Relaxed structures: Rb2VF2Br4

Films of Rb2VF2Br4 were cut with (100) or (101) faces. Each has the bulk's composition, and bare surfaces. Indices refer to the conventional cell of the ordered crystal (I4/mmm). The in-plane lattice was held at the bulk's, and all atoms relaxed.

The (100) surface of Rb2VF2Br4 (I4/mmm), 11.2 Å film, spin-polarized, relaxed in r2SCAN (VASP):
27
Lattice="7.5541 0 0 0 9.3282 0 0 0 24.0345" pbc="T T F"
Br 2.009 4.664 6.538
Br 5.545 4.664 6.538
V 3.777 4.664 8.256
Rb 0 2.492 8.434
F 3.777 2.895 8.416
F 3.777 6.434 8.416
Rb 0 6.836 8.434
Br 1.976 4.664 10.125
Br 5.578 4.664 10.125
Br 1.781 0 10.216
Br 5.773 0 10.216
V 0 0 12.017
F 0 1.771 12.017
Rb 3.777 2.364 12.017
Rb 3.777 6.964 12.017
F 0 7.557 12.017
Br 1.781 0 13.819
Br 5.773 0 13.819
Br 1.976 4.664 13.909
Br 5.578 4.664 13.909
Rb 0 2.492 15.601
F 3.777 2.895 15.618
F 3.777 6.434 15.618
Rb 0 6.836 15.601
V 3.777 4.664 15.778
Br 2.009 4.664 17.497
Br 5.545 4.664 17.497

The (100) surface of Rb2VF2Br4 (I4/mmm), 11.2 Å film, spin-polarized, relaxed in PBEsol (GPAW):
27
Lattice="7.4798 0 0 0 9.2701 0 0 0 24.0345" pbc="T T F"
Br 1.978 4.635 6.585
Br 5.502 4.635 6.585
V 3.74 4.635 8.29
Rb 0 2.493 8.484
F 3.74 2.866 8.454
F 3.74 6.405 8.454
Rb 0 6.778 8.484
Br 1.768 0 10.224
Br 5.712 0 10.224
Br 1.956 4.635 10.154
Br 5.524 4.635 10.154
V 0 0 12.017
F 0 1.772 12.017
Rb 3.74 2.348 12.017
Rb 3.74 6.922 12.017
F 0 7.498 12.017
Br 1.768 0 13.81
Br 5.712 0 13.81
Br 1.956 4.635 13.881
Br 5.524 4.635 13.881
Rb 0 2.493 15.55
F 3.74 2.866 15.581
F 3.74 6.405 15.581
Rb 0 6.778 15.55
V 3.74 4.635 15.744
Br 1.978 4.635 17.449
Br 5.502 4.635 17.449

The (101) surface of Rb2VF2Br4 (I4/mmm), 11.6 Å film, spin-polarized, relaxed in r2SCAN (VASP):
18
Lattice="7.0913 0.007 0 -3.074 6.3904 0 0 0 21.7314" pbc="T T F"
Br 2.786 0.604 6.35
Br 4.684 3.625 6.35
Rb 6.328 0.486 6.862
F 1.661 3.417 7.107
V 3.017 2.565 7.894
F 4.353 1.727 8.735
Rb -0.333 4.669 9.135
Br 1.341 1.516 9.485
Br 3.234 4.531 9.485
Br -1.078 3.035 12.247
Br 0.816 6.05 12.247
Rb 2.49 2.896 12.596
F -2.196 5.839 12.996
V -0.86 5 13.838
F 0.496 4.149 14.624
Rb 5.994 0.696 14.87
Br 2.444 0.572 15.382
Br 4.564 3.947 15.382

The (101) surface of Rb2VF2Br4 (I4/mmm), 11.6 Å film, spin-polarized, relaxed in PBEsol (GPAW):
18
Lattice="7.0326 -0.0001 0 -3.0548 6.3344 0 0 0 21.7314" pbc="T T F"
Br 2.785 0.573 6.418
Br 4.671 3.577 6.418
Rb 6.29 0.466 6.917
F 1.65 3.38 7.126
V 2.994 2.536 7.941
F 4.313 1.708 8.82
Rb -0.349 4.635 9.177
Br 1.307 1.505 9.508
Br 3.19 4.503 9.508
Br -1.059 2.99 12.223
Br 0.824 5.989 12.223
Rb 2.481 2.858 12.554
F -2.182 5.786 12.911
V -0.863 4.958 13.791
F 0.481 4.114 14.605
Rb 5.929 0.693 14.814
Br 2.402 0.586 15.313
Br 4.493 3.917 15.313
